Relaxed point defects in Cu3AsO4 (I-42m)

Each is one defect in a periodic cell, named by the atoms that it adds and removes. Nearby atoms may have rearranged, and its site needn't be the most stable one. Unless it was free, the lattice is the bulk crystal's, which may come from another functional.

One interstitial H atom (As2Cu6HO8, net moment 1 μB), relaxed in r2SCAN with the lattice free:
17
Lattice="5.0261 5.0237 0.643 -9.429 -9.4257 7.8794 16.3768 11.9042 -11.8194" pbc="T T T"
O 11.029 8.395 -6.698
Cu 12.123 9.432 -5.361
O 5.928 4.07 -2.759
O 8.648 6.025 -2.667
Cu 5.195 2.546 -1.779
Cu 6.965 5.162 -1.422
Cu 0.33 0.32 0.794
O 3.557 1.689 1.273
Cu 0.077 -1.763 2.161
H -2.259 -2.268 2.443
O -1.675 -1.684 2.956
O 1.316 1.305 3.529
As 0.313 0.303 4.53
Cu -2.181 -2.19 4.873
O -5.965 -5.973 6.902
O -7.938 -7.945 7.29
As -6.846 -6.854 8.066
